Relaxed structures from a DFT study of interstitial H in amorphous In-Ga-Zn oxide (In:Ga:Zn = 5:1:3)

They can include metastable forms and reference structures, such as a clean host or a free molecule. Learned potentials proposed many of the starting structures, and made any amorphous part.

A periodic cell (Ga8HIn40O96Zn24, charge -1), relaxed in HSE06:
169
Lattice="12.9704 0 0 0 12.9704 0 0 0 12.9704" pbc="T T T"
O 10.826 7.042 0.018
O 5.807 4.333 0.067
O 10.41 2.802 0.248
O 0.356 4.528 0.174
O 3.234 2.774 0.318
In 11.155 4.934 0.517
Zn 12.191 11.233 0.476
O 10.558 10.097 0.557
Zn 4.202 0.891 1.031
Zn 4.117 4.379 0.955
O 3.004 6.045 0.967
O 11.034 12.846 0.988
O 2.206 0.446 1.133
O 7.578 1.425 1.087
In 1.2 2.722 1.109
In 7.51 4.488 1.136
In 4.123 7.848 1.103
O 5.906 8.995 1.187
In 2.811 11.197 1.258
O 2.632 9.164 1.489
O 4.757 11.916 1.508
Zn 7.54 7.938 1.613
Zn 9.32 2.125 1.696
O 0.646 11.145 1.804
In 6.51 10.814 1.935
In 0.609 8.996 2.105
O 7.349 6.202 2.3
Ga 10.217 9.796 2.27
O 10.546 5.346 2.494
O 12.951 1.782 2.628
O 8.468 9.324 2.666
O 8.137 3.455 2.755
O 0.686 7.004 2.766
In 11.445 0.257 2.897
O 4.881 1.408 2.879
Zn 6.917 1.596 2.945
O 1.833 3.829 2.888
O 4.423 4.508 2.886
In 1.42 0.154 3.084
In 2.449 5.87 3.101
O 4.317 7.208 3.148
O 11.559 8.814 3.08
O 7.022 12.445 3.077
Zn 5.749 5.814 3.406
O 10.397 11.284 3.394
O 9.775 1.296 3.451
O 2.937 11.779 3.485
In 11.8 6.535 3.729
In 3.632 2.816 3.784
In 4.893 12.428 3.827
In 8.906 5.049 4.016
O 5.535 10.348 4.008
In 8.704 12.406 4.183
O 12.789 12.43 4.274
In 0.466 2.996 4.428
O 0.884 9.655 4.353
O 2.112 1.558 4.472
O 12.304 4.701 4.707
In 4.818 8.485 4.699
In 8.648 8.805 4.717
In 11.939 10.418 4.735
O 6.856 5.125 4.828
O 9.735 6.88 4.821
O 7.313 1.45 4.957
O 6.839 7.981 5.037
Zn 2.292 10.906 5.04
O 2.225 6.277 5.185
O 8.08 10.767 5.446
In 9.982 1.93 5.601
In 1.411 8.112 5.601
O 4.505 3.075 5.666
O 12.489 7.196 5.747
O 10.033 12.827 5.704
O 12.089 1.99 5.833
O 8.966 3.704 5.774
O 3.312 9.414 5.787
In 6.636 3.276 5.86
O 10.332 9.463 5.855
Zn 6.203 10.737 5.932
O 5.169 12.497 5.956
O 1.514 3.669 6.229
In 0.015 0.191 6.297
O 4.681 7.144 6.426
In 6.66 6.493 6.489
Zn 10.736 7.606 6.505
O 1.91 12.163 6.49
Zn 6.83 0.444 6.638
In 0.138 5.25 6.568
O 12.315 11.19 6.707
Ga 3.106 3.059 6.864
Zn 3.203 6.026 6.882
In 9.66 11.209 6.922
Zn 3.706 12.709 7.39
O 6.731 4.689 7.544
O 1.54 8.867 7.566
O 6.936 2.085 7.71
O 5.777 9.999 7.693
O 9.88 1.838 7.83
O 7.93 12.234 7.823
O 2.938 1.573 7.896
Zn 8.56 3.382 7.859
In 3.753 9.276 7.915
O 3.553 4.47 8.048
O 11.759 4.561 8.028
O 7.767 7.359 8.049
In 1.01 10.878 7.979
O 1.389 6.163 8.081
O 0.097 0.808 8.397
O 10.798 7.611 8.369
In 11.755 2.532 8.497
O 2.982 11.097 8.734
O 10.44 11.735 8.71
Zn 5.283 4.478 8.847
Zn 6.464 8.49 8.848
O 5.015 12.83 8.952
O 4.644 7.834 9.145
Ga 1.612 1.572 9.159
In 0.731 7.875 9.222
In 6.608 11.374 9.233
Zn 6.055 1.454 9.328
Zn 7.859 5.852 9.328
In 9.281 0.375 9.367
O 9.196 4.392 9.356
Zn 2.047 4.765 9.375
Zn 9.389 8.497 9.446
In 10.974 5.83 9.534
O 0.743 3.192 9.562
O 0.22 10.088 9.735
O 7.745 9.608 10.068
O 7.383 0.205 10.317
O 5.101 2.882 10.278
O 6.259 5.374 10.283
In 11.532 11.159 10.305
O 10.679 1.813 10.382
O 2.293 8.544 10.439
O 9.236 6.82 10.453
In 3.794 12.025 10.542
O 2.491 0.824 10.634
O 12.462 7.066 10.617
Ga 3.705 7.407 10.669
O 5.315 10.656 10.751
H 2.688 3.398 10.871
O 2.704 5.848 10.872
O 10.565 9.363 10.959
In 9.519 3.451 11.253
Ga 6.288 3.898 11.33
O 11.32 4.557 11.261
O 9.897 12.276 11.298
Ga 3.661 2.242 11.434
Zn 12.943 3.487 11.366
O 7.636 2.677 11.505
Zn 1.41 9.874 11.501
O 12.639 12.18 11.748
Ga 11.774 8.217 11.925
In 6.27 9.341 11.987
O 4.838 0.819 12.105
O 4.776 7.84 12.083
In 9.106 10.491 12.113
O 2.499 11.366 12.095
Zn 1.355 0.132 12.21
In 11.272 0.907 12.233
Ga 9.133 6.904 12.243
In 6.984 0.593 12.316
O 0.252 1.847 12.389
Zn 1.77 5.659 12.507
O 8.886 5.127 12.722
O 8.101 8.346 12.707
O 0.125 9.121 12.815
O 7.314 11.217 12.9

A periodic cell (Ga8HIn40O96Zn24, charge -1), relaxed in r2SCAN:
169
Lattice="12.9704 0 0 0 12.9704 0 0 0 12.9704" pbc="T T T"
O 10.789 7.032 0
O 5.769 4.194 0.068
O 10.335 2.746 0.201
O 0.16 4.446 0.389
Zn 12.164 11.22 0.392
In 11.034 4.877 0.527
Zn 1.048 6.167 0.528
O 10.481 10.105 0.505
Zn 4.022 4.422 0.789
O 11.022 12.825 0.935
O 2.954 6.018 1.024
O 2.325 0.539 1.083
Zn 4.367 0.71 1.082
O 7.552 1.506 1.06
In 1.177 2.69 1.074
In 7.481 4.355 1.13
In 4.09 7.799 1.108
O 5.9 8.937 1.23
In 2.828 11.166 1.215
O 2.597 9.138 1.474
O 4.804 11.789 1.501
Zn 7.529 7.844 1.584
Zn 9.334 2.069 1.688
O 0.669 11.234 1.755
In 0.574 9.015 2.041
In 6.605 10.747 1.97
Ga 10.187 9.751 2.208
O 7.361 6.115 2.297
O 10.447 5.327 2.504
O 0.673 6.878 2.53
O 12.937 1.725 2.599
O 8.435 9.277 2.64
O 8.114 3.396 2.812
O 4.434 4.444 2.784
In 11.449 0.184 2.86
O 4.947 1.36 2.855
O 1.848 3.763 2.86
In 1.419 0.112 3.012
Zn 6.977 1.612 2.994
O 11.56 8.76 2.992
In 2.526 5.786 3.138
O 7.056 12.468 3.051
O 4.334 7.169 3.168
O 9.786 1.259 3.418
Zn 5.739 5.747 3.368
O 10.398 11.225 3.355
O 2.965 11.754 3.439
In 3.637 2.75 3.711
In 11.784 6.502 3.654
In 4.921 12.394 3.838
In 8.841 5.058 4.021
O 5.615 10.355 4.012
In 8.728 12.376 4.189
O 0.888 9.634 4.254
O 12.803 12.393 4.269
O 2.121 1.489 4.434
In 0.451 2.929 4.397
O 12.312 4.674 4.643
In 4.823 8.518 4.653
In 8.644 8.78 4.716
In 11.941 10.391 4.709
O 9.731 6.876 4.81
O 6.783 5.138 4.863
O 7.445 1.441 5.023
O 6.818 7.96 5.023
Zn 2.251 10.947 5
O 2.213 6.267 5.15
O 8.115 10.743 5.445
In 9.889 1.912 5.56
O 4.531 2.96 5.585
O 12.509 7.195 5.641
In 1.433 8.135 5.574
O 3.299 9.469 5.705
O 10.128 12.781 5.67
O 8.93 3.746 5.818
O 10.364 9.432 5.832
O 12.04 1.994 5.855
In 6.592 3.319 5.948
Zn 6.252 10.745 5.944
O 5.208 12.503 5.965
O 1.523 3.617 6.156
In 12.951 0.178 6.292
Zn 10.746 7.555 6.445
In 0.164 5.226 6.497
In 6.606 6.536 6.53
O 4.612 7.297 6.509
O 1.924 12.186 6.474
Zn 6.869 0.451 6.657
O 12.362 11.138 6.698
Ga 3.133 3.02 6.789
Zn 3.205 6.028 6.822
In 9.718 11.181 6.926
Zn 3.732 12.704 7.37
O 1.604 8.851 7.536
O 6.917 2.101 7.739
O 6.59 4.784 7.651
O 5.854 10.011 7.679
O 9.82 1.796 7.774
In 3.853 9.181 7.834
O 7.98 12.233 7.803
O 2.983 1.564 7.876
Zn 8.541 3.346 7.867
O 3.582 4.463 7.865
O 11.872 4.504 8.039
O 1.383 6.18 7.997
O 7.865 7.406 8.001
In 1.081 10.862 7.956
O 10.901 7.582 8.295
O 0.149 0.909 8.405
In 11.699 2.49 8.418
O 3.06 11.041 8.687
O 10.557 11.793 8.668
Zn 6.611 8.54 8.884
O 5.019 12.856 8.956
Zn 5.019 4.89 9.092
In 0.675 7.873 9.146
Ga 1.679 1.656 9.158
Zn 7.87 5.823 9.232
O 4.821 7.934 9.216
In 6.632 11.393 9.222
Zn 6.009 1.521 9.349
O 9.243 4.383 9.287
Zn 2.104 4.854 9.281
In 9.283 0.35 9.355
Zn 9.493 8.472 9.381
In 10.995 5.79 9.501
O 0.295 10.065 9.718
O 1.058 3.298 9.765
O 7.879 9.678 10.049
O 7.364 0.199 10.287
O 10.67 1.81 10.314
O 4.948 2.899 10.334
In 11.576 11.129 10.292
O 6.399 5.407 10.38
O 3.491 5.539 10.385
O 9.247 6.806 10.391
O 2.28 8.337 10.444
O 12.403 7.059 10.528
In 3.796 11.967 10.493
Ga 3.791 7.306 10.628
O 2.572 0.894 10.651
O 5.362 10.657 10.759
O 10.619 9.32 10.903
In 9.496 3.436 11.199
O 11.319 4.531 11.248
Ga 6.266 3.875 11.309
O 9.881 12.262 11.261
O 7.604 2.626 11.373
Zn 0.044 3.599 11.426
Ga 3.789 2.082 11.529
Zn 1.476 9.76 11.464
O 12.656 12.232 11.685
Ga 11.831 8.159 11.926
In 6.221 9.319 12.033
In 9.074 10.42 11.985
O 2.492 11.341 12.045
O 4.743 7.826 12.107
Zn 1.366 0.146 12.183
O 4.926 0.739 12.194
In 11.276 0.916 12.18
Ga 9.107 6.871 12.182
In 7.093 0.505 12.32
O 0.25 1.847 12.33
H 0.809 7.24 12.452
O 8.849 5.087 12.702
O 8.055 8.299 12.674
O 0.016 9.363 12.763
O 3.016 3.009 12.9
O 7.333 11.208 12.91

A periodic cell (Ga8HIn40O96Zn24, charge -1), relaxed in HSE06:
169
Lattice="12.9704 0 0 0 12.9704 0 0 0 12.9704" pbc="T T T"
O 5.781 4.205 0.081
O 10.341 2.746 0.19
O 0.149 4.436 0.395
Zn 12.169 11.221 0.398
In 11.031 4.867 0.526
O 10.473 10.132 0.528
Zn 1.047 6.163 0.557
Zn 4.022 4.427 0.792
O 11.069 12.847 0.945
O 2.964 6.042 1.023
O 2.314 0.529 1.089
Zn 4.354 0.702 1.096
O 7.573 1.396 1.082
In 1.174 2.69 1.069
In 7.484 4.43 1.128
In 4.097 7.822 1.107
O 5.904 8.956 1.222
In 2.813 11.167 1.219
O 2.593 9.142 1.468
O 4.78 11.781 1.514
Zn 7.539 7.881 1.587
Zn 9.314 2.064 1.667
O 0.68 11.217 1.762
In 6.579 10.762 1.96
In 0.577 9.018 2.052
Ga 10.204 9.751 2.223
O 7.355 6.15 2.297
O 10.468 5.322 2.509
O 0.682 6.886 2.541
O 12.955 1.734 2.595
O 8.458 9.286 2.66
O 8.121 3.414 2.76
O 1.86 3.774 2.846
O 4.428 4.457 2.794
In 11.459 0.213 2.866
O 4.933 1.351 2.869
In 1.427 0.126 3.015
Zn 6.971 1.6 2.991
O 11.576 8.759 2.989
In 2.544 5.794 3.131
O 7.041 12.435 3.086
O 4.349 7.184 3.158
O 9.776 1.245 3.413
Zn 5.748 5.753 3.375
O 10.423 11.234 3.356
O 2.958 11.769 3.45
In 3.642 2.758 3.708
In 11.796 6.497 3.657
In 4.913 12.387 3.848
In 8.863 5.038 4.021
O 5.591 10.346 4.018
In 8.742 12.345 4.156
O 0.872 9.629 4.285
O 12.811 12.406 4.257
O 2.119 1.511 4.424
In 0.462 2.948 4.378
O 12.327 4.68 4.646
In 4.828 8.507 4.66
In 8.648 8.771 4.717
In 11.947 10.423 4.72
O 9.731 6.875 4.793
O 6.815 5.13 4.856
O 7.393 1.489 5.006
O 6.825 7.968 5.04
Zn 2.257 10.931 4.998
O 2.24 6.298 5.125
O 8.121 10.733 5.438
In 9.914 1.901 5.549
O 4.517 2.99 5.577
O 12.514 7.172 5.649
In 1.419 8.125 5.583
O 3.298 9.447 5.707
O 10.071 12.785 5.666
O 12.052 1.965 5.777
O 8.967 3.725 5.798
O 10.372 9.452 5.821
In 6.58 3.321 5.943
Zn 6.257 10.749 5.935
O 5.211 12.506 5.959
O 1.522 3.636 6.143
In 0.034 0.206 6.279
Zn 10.752 7.569 6.43
In 0.148 5.208 6.511
In 6.609 6.525 6.522
O 4.628 7.289 6.505
O 1.933 12.179 6.478
Zn 6.881 0.463 6.637
O 12.371 11.191 6.695
Ga 3.125 3.032 6.782
Zn 3.209 6.026 6.802
In 9.694 11.19 6.914
Zn 3.737 12.715 7.368
O 1.599 8.851 7.536
O 6.586 4.772 7.623
O 6.918 2.102 7.732
O 5.847 10.032 7.679
O 9.839 1.769 7.774
Zn 8.553 3.324 7.846
In 3.856 9.203 7.811
O 7.963 12.229 7.807
O 2.972 1.577 7.865
O 3.581 4.467 7.858
In 1.072 10.853 7.944
O 1.374 6.184 7.984
O 7.816 7.384 8.013
O 11.88 4.477 8.058
O 10.815 7.542 8.278
O 0.154 0.962 8.387
In 11.672 2.484 8.466
O 3.043 11.031 8.684
O 10.508 11.721 8.685
Zn 6.592 8.552 8.872
O 5.006 12.851 8.968
Zn 5.022 4.878 9.093
Ga 1.686 1.677 9.163
Zn 7.871 5.802 9.227
In 0.723 7.868 9.162
O 4.787 7.983 9.213
In 6.623 11.4 9.23
Zn 6.008 1.514 9.339
O 9.245 4.356 9.282
Zn 2.119 4.867 9.273
In 9.288 0.319 9.358
Zn 9.477 8.457 9.411
In 10.982 5.785 9.489
O 0.292 10.069 9.703
O 1.098 3.311 9.797
O 7.847 9.673 10.073
O 7.375 0.203 10.29
O 10.656 1.791 10.323
In 11.566 11.1 10.298
O 4.956 2.885 10.353
O 6.407 5.37 10.374
O 3.504 5.569 10.37
O 9.239 6.78 10.397
O 12.386 7.076 10.475
O 2.264 8.325 10.496
In 3.78 11.946 10.477
O 2.58 0.891 10.646
Ga 3.8 7.329 10.633
O 5.367 10.686 10.776
O 10.613 9.308 10.927
In 9.498 3.433 11.202
O 11.314 4.525 11.233
Ga 6.27 3.859 11.326
O 9.888 12.246 11.263
O 7.618 2.629 11.42
Zn 0.045 3.603 11.434
Ga 3.792 2.068 11.54
Zn 1.458 9.775 11.475
O 12.647 12.223 11.671
Ga 11.857 8.128 11.925
In 6.238 9.334 12.025
In 9.083 10.42 12.005
O 2.495 11.347 12.045
O 4.754 7.852 12.11
Zn 1.36 0.145 12.173
O 4.94 0.757 12.222
In 11.283 0.908 12.18
Ga 9.12 6.875 12.181
In 7.088 0.505 12.313
O 0.247 1.844 12.332
H 0.696 7.192 12.447
O 8.863 5.094 12.709
O 8.062 8.294 12.673
O 0.008 9.358 12.769
O 3.021 2.999 12.912
O 7.335 11.191 12.911
O 10.799 7.015 12.96

A periodic cell (Ga8HIn40O96Zn24, charge -1), relaxed in r2SCAN:
169
Lattice="12.9704 0 0 0 12.9704 0 0 0 12.9704" pbc="T T T"
O 5.813 4.19 0.131
O 10.745 7.089 0.059
O 10.249 2.684 0.226
Zn 12.212 11.231 0.425
O 10.542 10.073 0.504
In 11.056 4.977 0.629
O 3.067 5.947 0.903
O 2.396 0.421 1.034
Zn 4.133 4.178 1.041
O 11.051 12.796 0.981
Zn 4.39 0.696 1.107
O 7.495 1.494 1.125
In 4.095 7.786 1.084
In 7.52 4.43 1.193
O 5.886 8.951 1.24
In 2.835 11.162 1.199
In 0.292 3.308 1.264
O 2.623 9.132 1.514
O 4.824 11.784 1.512
Zn 7.514 7.866 1.6
Zn 9.263 2.089 1.745
O 0.671 11.209 1.76
In 6.605 10.755 2.007
In 0.589 9.003 2.088
Ga 10.167 9.78 2.218
O 7.259 6.164 2.334
O 10.3 5.464 2.597
O 12.804 1.778 2.684
O 0.622 6.984 2.728
O 8.414 9.301 2.654
In 1.377 0.199 2.903
In 11.379 0.181 2.917
O 4.876 1.396 2.893
O 8.074 3.424 2.871
O 1.721 3.824 2.855
O 4.367 4.423 2.916
Zn 6.909 1.65 3.045
In 2.379 5.845 3.041
O 4.252 7.145 3.148
O 11.504 8.802 3.054
O 7.007 12.49 3.097
Zn 5.674 5.762 3.429
O 10.333 11.247 3.382
O 2.917 11.829 3.418
O 9.74 1.293 3.472
In 11.723 6.552 3.727
In 3.534 2.748 3.798
In 4.878 12.398 3.843
O 5.575 10.356 4.015
In 8.804 5.082 4.122
In 8.675 12.414 4.233
O 12.806 12.391 4.236
O 0.858 9.646 4.273
O 2.012 1.5 4.444
In 0.398 2.956 4.487
In 4.764 8.511 4.617
O 12.214 4.676 4.696
In 8.609 8.795 4.746
In 11.903 10.376 4.715
O 6.745 5.157 4.911
Zn 2.207 10.964 4.943
O 9.662 6.905 4.953
O 6.761 7.993 5.046
O 7.393 1.482 5.054
O 2.174 6.248 5.153
O 8.089 10.763 5.464
In 9.875 1.932 5.616
In 1.403 8.123 5.56
O 4.468 2.993 5.66
O 12.457 7.22 5.703
O 3.267 9.487 5.671
O 10.113 12.807 5.686
O 8.899 3.755 5.89
O 10.319 9.445 5.882
Zn 6.221 10.743 5.928
O 12.04 1.998 5.985
In 6.546 3.345 6.014
O 5.199 12.514 5.969
In 12.966 0.14 6.248
O 1.474 3.64 6.218
In 0.091 5.259 6.54
O 4.54 7.297 6.5
Zn 10.714 7.598 6.542
O 1.929 12.162 6.45
In 6.545 6.574 6.562
Zn 6.846 0.475 6.677
O 12.326 11.125 6.686
Zn 3.136 6.011 6.837
Ga 3.079 3.047 6.877
In 9.706 11.205 6.944
Zn 3.742 12.678 7.361
O 1.572 8.867 7.535
O 6.486 4.824 7.684
O 5.843 10.042 7.677
O 9.869 1.815 7.822
O 6.949 2.13 7.775
In 3.83 9.202 7.766
O 7.978 12.282 7.813
O 2.978 1.514 7.857
Zn 8.596 3.356 7.915
O 3.464 4.486 7.984
O 1.291 6.209 8.045
O 7.862 7.413 8.011
In 1.06 10.892 7.951
O 11.767 4.533 8.052
O 0.145 0.618 8.41
In 11.825 2.455 8.373
O 11.031 7.644 8.399
O 3.055 11.048 8.678
O 10.499 11.759 8.721
Zn 6.629 8.597 8.875
O 5.015 12.877 8.989
Ga 1.65 1.463 9.104
Zn 5.014 4.838 9.114
In 0.527 7.924 9.124
O 4.82 7.981 9.159
In 6.64 11.426 9.225
Zn 1.921 4.867 9.341
Zn 7.834 5.863 9.269
In 9.31 0.391 9.38
Zn 6.046 1.525 9.373
O 0.832 3.078 9.444
O 9.183 4.42 9.357
Zn 9.534 8.54 9.429
In 10.968 5.789 9.566
O 0.293 10.095 9.738
O 7.91 9.713 10.035
O 7.394 0.206 10.319
O 10.735 1.837 10.34
O 4.988 2.934 10.309
In 11.638 11.247 10.312
O 6.384 5.431 10.432
O 3.527 5.596 10.435
O 9.254 6.864 10.411
O 2.178 8.235 10.477
In 3.777 11.951 10.499
Ga 3.811 7.417 10.564
O 2.552 0.913 10.681
O 12.4 7.1 10.69
O 5.387 10.686 10.765
O 10.645 9.42 10.918
In 9.498 3.428 11.248
Zn 12.921 3.467 11.199
O 0.985 5.143 11.217
H 0.387 5.952 11.182
O 11.279 4.547 11.324
O 9.927 12.315 11.304
O 7.602 2.625 11.4
Ga 6.284 3.893 11.357
Ga 3.808 2.115 11.493
Zn 1.494 9.731 11.476
O 12.716 12.313 11.755
Ga 11.728 8.27 12.001
In 9.098 10.485 12.007
O 2.512 11.283 12.027
Zn 2.655 5.208 12.14
O 4.726 7.906 12.071
In 6.232 9.374 12.068
O 4.93 0.815 12.223
In 11.253 0.942 12.249
Ga 9.083 6.89 12.205
Zn 1.374 0.323 12.303
In 7.094 0.554 12.345
O 0.198 2.027 12.478
O 3.039 3.279 12.666
O 8.053 8.333 12.689
O 8.874 5.117 12.753
O 0.111 9.201 12.827
O 7.359 11.228 12.94

A periodic cell (Ga8HIn40O96Zn24, charge -1), relaxed in HSE06:
169
Lattice="12.9704 0 0 0 12.9704 0 0 0 12.9704" pbc="T T T"
O 10.759 7.088 0.048
O 5.85 4.175 0.144
O 10.25 2.659 0.206
Zn 12.219 11.23 0.427
O 10.53 10.093 0.523
In 11.059 4.992 0.632
O 3.09 5.965 0.901
O 2.377 0.406 1.044
Zn 4.16 4.206 1.033
O 11.102 12.812 0.987
Zn 4.374 0.682 1.118
O 7.516 1.394 1.144
In 4.099 7.807 1.085
In 7.539 4.495 1.197
O 5.884 8.971 1.231
In 2.816 11.163 1.204
In 0.249 3.304 1.283
O 2.615 9.134 1.497
O 4.798 11.775 1.529
Zn 7.515 7.9 1.603
Zn 9.25 2.081 1.727
O 0.675 11.184 1.769
In 6.579 10.768 2
In 0.59 9 2.094
Ga 10.176 9.779 2.232
O 7.235 6.196 2.322
O 10.311 5.473 2.611
O 12.808 1.782 2.698
O 0.622 6.986 2.722
O 8.429 9.307 2.674
O 8.092 3.439 2.828
O 1.705 3.841 2.837
In 1.38 0.206 2.915
In 11.384 0.194 2.922
O 4.862 1.387 2.903
O 4.353 4.43 2.921
Zn 6.903 1.637 3.041
In 2.38 5.85 3.026
O 4.257 7.159 3.143
O 11.517 8.808 3.058
O 6.994 12.458 3.13
Zn 5.675 5.763 3.435
O 10.351 11.253 3.384
O 2.908 11.841 3.433
O 9.733 1.274 3.472
In 11.738 6.546 3.732
In 3.541 2.757 3.794
In 4.869 12.391 3.851
O 5.55 10.346 4.018
In 8.829 5.062 4.133
In 8.687 12.384 4.208
O 12.807 12.401 4.232
O 0.846 9.634 4.297
O 2.017 1.527 4.428
In 0.407 2.97 4.484
In 4.764 8.499 4.626
O 12.224 4.678 4.703
In 11.906 10.39 4.719
In 8.606 8.787 4.752
O 6.774 5.149 4.904
Zn 2.209 10.947 4.945
O 7.338 1.524 5.038
O 9.651 6.907 4.951
O 2.193 6.274 5.128
O 6.76 8.002 5.065
O 8.092 10.756 5.46
In 9.903 1.92 5.61
In 1.391 8.112 5.569
O 4.453 3.022 5.655
O 12.458 7.2 5.707
O 3.266 9.467 5.678
O 10.066 12.807 5.687
O 12.05 1.977 5.946
O 8.935 3.733 5.871
O 10.32 9.463 5.877
Zn 6.222 10.742 5.921
In 6.534 3.345 6.009
O 5.199 12.512 5.964
In 0.022 0.148 6.246
O 1.47 3.657 6.213
O 4.551 7.287 6.498
Zn 10.715 7.611 6.533
O 1.928 12.154 6.457
In 0.07 5.245 6.556
In 6.545 6.562 6.554
Zn 6.856 0.481 6.656
O 12.338 11.149 6.678
Zn 3.138 6.003 6.813
Ga 3.071 3.058 6.873
In 9.684 11.212 6.939
Zn 3.744 12.684 7.359
O 1.568 8.857 7.535
O 6.472 4.812 7.659
O 5.834 10.057 7.679
O 2.97 1.525 7.849
O 9.887 1.796 7.82
O 6.954 2.13 7.763
In 3.834 9.211 7.754
O 7.965 12.275 7.818
Zn 8.612 3.338 7.897
In 1.058 10.87 7.936
O 3.458 4.491 7.98
O 1.271 6.208 8.04
O 7.819 7.39 8.019
O 11.767 4.509 8.064
O 0.147 0.667 8.392
In 11.819 2.446 8.398
O 10.978 7.616 8.395
O 3.042 11.037 8.673
O 10.481 11.731 8.721
Zn 6.614 8.606 8.864
O 5.005 12.868 9.002
Ga 1.657 1.481 9.107
Zn 5.014 4.825 9.114
In 0.563 7.918 9.14
O 4.793 8.011 9.158
In 6.635 11.429 9.232
Zn 1.923 4.876 9.342
Zn 7.832 5.844 9.269
In 9.317 0.374 9.378
Zn 6.048 1.515 9.355
O 9.182 4.402 9.354
O 0.844 3.088 9.464
Zn 9.517 8.527 9.45
In 10.958 5.785 9.559
O 0.28 10.098 9.72
O 7.888 9.709 10.046
O 7.406 0.21 10.319
O 10.733 1.821 10.339
O 5.008 2.92 10.315
In 11.625 11.232 10.31
O 6.383 5.404 10.43
O 3.524 5.619 10.432
O 9.249 6.845 10.418
O 2.176 8.242 10.497
In 3.764 11.925 10.483
Ga 3.814 7.434 10.57
O 2.562 0.915 10.678
O 12.397 7.107 10.666
O 5.392 10.703 10.775
O 10.634 9.42 10.933
In 9.514 3.42 11.247
Zn 12.925 3.48 11.212
O 0.983 5.157 11.235
H 0.39 5.957 11.189
O 11.274 4.55 11.309
O 9.934 12.303 11.302
O 7.623 2.628 11.427
Ga 6.295 3.878 11.366
Ga 3.822 2.109 11.493
Zn 1.481 9.741 11.486
O 12.709 12.307 11.738
Ga 11.736 8.263 11.985
In 9.104 10.494 12.028
O 2.517 11.288 12.026
Zn 2.662 5.209 12.139
O 4.731 7.928 12.074
In 6.244 9.383 12.065
In 11.259 0.935 12.247
Ga 9.095 6.895 12.206
Zn 1.369 0.329 12.297
In 7.091 0.575 12.332
O 4.947 0.838 12.25
O 0.194 2.037 12.493
O 3.074 3.291 12.655
O 8.052 8.323 12.689
O 8.903 5.126 12.766
O 0.099 9.198 12.826
O 7.358 11.207 12.942
